Relaxed structures: P-3m1 PtSe2(0001) on R-3m NaTlO2(10-14)

7 cells of PtSe2(0001) on 4 of NaTlO2(10-14), with [1-100] along [1-210]; the film is strained by +3.9% and +2.0% in the plane and −4.2% along its normal. The learned potential PET-MAD placed the film on the substrate, for up to three pairs of terminations. DFT then relaxed up to 6 Å on each side of the interface, with the rest of the substrate held and the rest of the film rigid, and the same atoms of each slab alone.

The interface (40 Na, 80 O, 21 Pt, 42 Se and 40 Tl atoms), relaxed in r2SCAN+rVV10:
223
Lattice="-6.7131 0 0 -3.3565 -13.3167 0 0 0 50.4" pbc="T T F"
Na -8.389 -8.538 6.721
Na -5.032 -8.538 6.721
O -6.706 -6.75 6.691
O -3.349 -6.75 6.691
Na -5.032 -1.879 6.721
Na -1.676 -1.879 6.721
O -6.706 -0.092 6.691
O -3.349 -0.092 6.691
Tl -8.388 -11.964 6.802
Tl -5.031 -11.964 6.802
O -6.72 -10.39 6.807
O -3.363 -10.39 6.807
Tl -5.031 -5.306 6.802
Tl -1.675 -5.306 6.802
O -6.72 -3.732 6.807
O -3.363 -3.732 6.807
O -8.392 -11.771 9.11
O -5.035 -11.771 9.11
Tl -6.714 -10.214 9.132
Tl -3.357 -10.214 9.132
Na -6.714 -6.876 9.149
Na -3.357 -6.876 9.149
O -5.035 -5.113 9.11
O -1.679 -5.113 9.11
Tl -6.714 -3.556 9.132
Tl -3.357 -3.556 9.132
Na -6.714 -0.218 9.149
Na -3.357 -0.218 9.149
O -8.392 -8.637 9.184
O -5.036 -8.637 9.184
O -5.036 -1.978 9.184
O -1.679 -1.978 9.184
O -6.713 -10.089 11.433
O -3.357 -10.089 11.433
O -6.713 -3.431 11.433
O -3.357 -3.431 11.433
Na -8.391 -11.845 11.498
Na -5.035 -11.845 11.498
Tl -8.391 -8.515 11.498
Tl -5.035 -8.515 11.498
Na -5.035 -5.186 11.498
Na -1.678 -5.186 11.498
Tl -5.035 -1.857 11.498
Tl -1.678 -1.857 11.498
O -6.713 -6.941 11.563
O -3.357 -6.941 11.563
O -6.713 -0.283 11.563
O -3.357 -0.283 11.563
O -8.391 -8.397 13.797
O -5.035 -8.397 13.797
O -5.035 -1.739 13.797
O -1.678 -1.739 13.797
O -8.391 -11.908 13.926
O -5.035 -11.908 13.926
Na -6.713 -10.152 13.862
Na -3.357 -10.152 13.862
Tl -6.713 -6.823 13.862
Tl -3.357 -6.823 13.862
O -5.035 -5.249 13.926
O -1.678 -5.249 13.926
Na -6.713 -3.494 13.862
Na -3.357 -3.494 13.862
Tl -6.713 -0.165 13.862
Tl -3.357 -0.165 13.862
Tl -8.391 -11.79 16.225
Tl -5.035 -11.79 16.225
Na -8.391 -8.46 16.225
Na -5.035 -8.46 16.225
O -6.713 -6.705 16.16
O -3.357 -6.705 16.16
Tl -5.035 -5.131 16.225
Tl -1.678 -5.131 16.225
Na -5.035 -1.802 16.225
Na -1.678 -1.802 16.225
O -6.713 -0.047 16.16
O -3.357 -0.047 16.16
O -6.713 -10.216 16.29
O -3.357 -10.216 16.29
O -6.713 -3.557 16.29
O -3.357 -3.557 16.29
O -8.391 -11.671 18.524
O -5.035 -11.671 18.524
O -5.035 -5.013 18.524
O -1.678 -5.013 18.524
Tl -6.713 -10.097 18.589
Tl -3.357 -10.097 18.589
Na -6.713 -6.768 18.589
Na -3.357 -6.768 18.589
Tl -6.713 -3.439 18.589
Tl -3.357 -3.439 18.589
Na -6.713 -0.11 18.589
Na -3.357 -0.11 18.589
O -8.391 -8.523 18.654
O -5.035 -8.523 18.654
O -5.035 -1.865 18.654
O -1.678 -1.865 18.654
O -6.713 -9.979 20.888
O -3.357 -9.979 20.888
O -6.713 -3.321 20.888
O -3.357 -3.321 20.888
Na -8.391 -11.735 20.952
Na -5.035 -11.735 20.952
Tl -8.391 -8.405 20.952
Tl -5.035 -8.405 20.952
O -6.713 -6.831 21.017
O -3.357 -6.831 21.017
Na -5.035 -5.076 20.952
Na -1.678 -5.076 20.952
Tl -5.035 -1.747 20.952
Tl -1.678 -1.747 20.952
O -6.713 -0.173 21.017
O -3.357 -0.173 21.017
Na -6.713 -10.043 23.316
Na -3.357 -10.043 23.316
O -8.391 -8.287 23.251
O -5.035 -8.287 23.251
Tl -6.713 -6.713 23.316
Tl -3.357 -6.713 23.316
Na -6.713 -3.384 23.316
Na -3.357 -3.384 23.316
O -5.035 -1.629 23.251
O -1.678 -1.629 23.251
Tl -6.713 -0.055 23.316
Tl -3.357 -0.055 23.316
O -8.391 -11.798 23.381
O -5.035 -11.798 23.381
O -5.035 -5.139 23.381
O -1.678 -5.139 23.381
O -6.71 -13.25 25.626
O -3.353 -13.246 25.624
O -6.714 -6.589 25.627
O -3.35 -6.59 25.622
Tl -8.386 -11.676 25.681
Tl -5.032 -11.674 25.68
O -6.71 -10.12 25.721
O -3.349 -10.12 25.724
Na -8.384 -8.357 25.668
Na -5.035 -8.358 25.665
Tl -5.033 -5.017 25.681
Tl -1.673 -5.015 25.682
O -6.71 -3.461 25.727
O -3.35 -3.461 25.723
Na -5.031 -1.702 25.67
Na -1.674 -1.699 25.668
O -8.379 -11.517 27.996
O -5.032 -11.507 27.994
Tl -6.707 -9.941 28.018
Tl -3.348 -9.934 28.021
Na -3.359 -6.707 28.032
O -5.027 -4.863 27.983
O -1.673 -4.848 28.01
Tl -6.708 -3.274 28.03
Tl -3.348 -3.288 28.019
Na -6.717 -0.034 28.044
O -8.373 -8.488 28.144
O -5.028 -8.489 28.107
Na -6.716 -6.694 28.086
O -5.026 -1.842 28.146
O -1.663 -1.82 28.111
Na -3.357 -0.048 28.076
Se -6.434 -12.11 31.01
Se -3.089 -10.205 31.04
Se -6.43 -8.295 31.011
Se -3.088 -6.397 31.025
Se -6.434 -4.489 31.022
Se -3.079 -2.604 31.037
Se -6.44 -0.688 31.019
Pt -4.215 -12.111 32.277
Pt -7.565 -10.202 32.265
Pt -4.215 -8.298 32.276
Pt -7.572 -6.4 32.268
Pt -4.211 -4.495 32.282
Pt -0.853 -2.595 32.276
Pt -4.216 -0.688 32.27
Se -8.696 -12.108 33.503
Se -5.349 -10.199 33.507
Se -8.688 -8.301 33.503
Se -5.35 -6.404 33.507
Se -1.983 -4.493 33.512
Se -5.34 -2.592 33.512
Se -1.988 -0.691 33.507
Se -6.499 -12.105 36.007
Se -3.143 -10.203 36.007
Se -6.499 -8.301 36.007
Se -3.143 -6.398 36.007
Se -6.499 -4.496 36.007
Se -3.143 -2.594 36.007
Se -6.499 -0.691 36.007
Pt -4.268 -12.105 37.251
Pt -7.624 -10.203 37.251
Pt -4.268 -8.3 37.251
Pt -7.624 -6.398 37.251
Pt -4.268 -4.495 37.251
Pt -0.911 -2.593 37.251
Pt -4.268 -0.691 37.251
Se -8.748 -12.105 38.493
Se -5.392 -10.203 38.493
Se -8.748 -8.3 38.493
Se -5.392 -6.398 38.493
Se -2.035 -4.496 38.493
Se -5.392 -2.593 38.493
Se -2.035 -0.691 38.493
Se -6.541 -12.111 41.132
Se -3.184 -10.208 41.132
Se -6.541 -8.306 41.132
Se -3.184 -6.403 41.132
Se -6.541 -4.501 41.132
Se -3.184 -2.599 41.132
Se -6.541 -0.696 41.132
Pt -4.311 -12.11 42.363
Pt -7.668 -10.208 42.363
Pt -4.311 -8.306 42.363
Pt -7.668 -6.403 42.363
Pt -4.311 -4.501 42.363
Pt -0.955 -2.598 42.363
Pt -4.311 -0.696 42.363
Se -8.796 -12.111 43.608
Se -5.44 -10.209 43.608
Se -8.796 -8.306 43.608
Se -5.44 -6.404 43.608
Se -2.083 -4.501 43.608
Se -5.44 -2.599 43.608
Se -2.083 -0.697 43.608

The strained slab of P-3m1 PtSe2(0001) alone (21 Pt and 42 Se atoms), relaxed in r2SCAN+rVV10:
63
Lattice="-6.7131 0 0 -3.3565 -13.3167 0 0 0 25.92" pbc="T T F"
Se -6.418 -12.107 6.633
Se -3.062 -10.204 6.633
Se -6.418 -8.301 6.633
Se -3.062 -6.399 6.633
Se -6.418 -4.497 6.633
Se -3.061 -2.594 6.633
Se -6.418 -0.692 6.633
Pt -4.19 -12.106 7.887
Pt -7.547 -10.204 7.887
Pt -4.19 -8.301 7.887
Pt -7.547 -6.399 7.887
Pt -4.19 -4.496 7.887
Pt -0.833 -2.594 7.887
Pt -4.19 -0.692 7.887
Se -8.675 -12.106 9.121
Se -5.318 -10.203 9.121
Se -8.675 -8.301 9.121
Se -5.318 -6.399 9.121
Se -1.962 -4.496 9.121
Se -5.318 -2.594 9.121
Se -1.962 -0.691 9.121
Se -6.472 -12.103 11.717
Se -3.115 -10.201 11.717
Se -6.472 -8.299 11.717
Se -3.115 -6.396 11.717
Se -6.472 -4.494 11.717
Se -3.115 -2.591 11.717
Se -6.472 -0.689 11.717
Pt -4.24 -12.103 12.961
Pt -7.596 -10.2 12.961
Pt -4.24 -8.298 12.961
Pt -7.596 -6.396 12.961
Pt -4.24 -4.493 12.961
Pt -0.883 -2.591 12.961
Pt -4.24 -0.689 12.961
Se -8.72 -12.103 14.203
Se -5.364 -10.201 14.203
Se -8.72 -8.298 14.203
Se -5.364 -6.396 14.203
Se -2.007 -4.494 14.203
Se -5.364 -2.591 14.203
Se -2.007 -0.689 14.203
Se -6.513 -12.108 16.842
Se -3.156 -10.206 16.842
Se -6.513 -8.304 16.842
Se -3.156 -6.401 16.842
Se -6.513 -4.499 16.842
Se -3.156 -2.597 16.842
Se -6.513 -0.694 16.842
Pt -4.283 -12.108 18.073
Pt -7.64 -10.206 18.073
Pt -4.283 -8.303 18.073
Pt -7.64 -6.401 18.073
Pt -4.283 -4.499 18.073
Pt -0.927 -2.596 18.073
Pt -4.283 -0.694 18.073
Se -8.769 -12.109 19.318
Se -5.412 -10.206 19.318
Se -8.769 -8.304 19.318
Se -5.412 -6.402 19.318
Se -2.055 -4.499 19.318
Se -5.412 -2.597 19.318
Se -2.055 -0.695 19.318
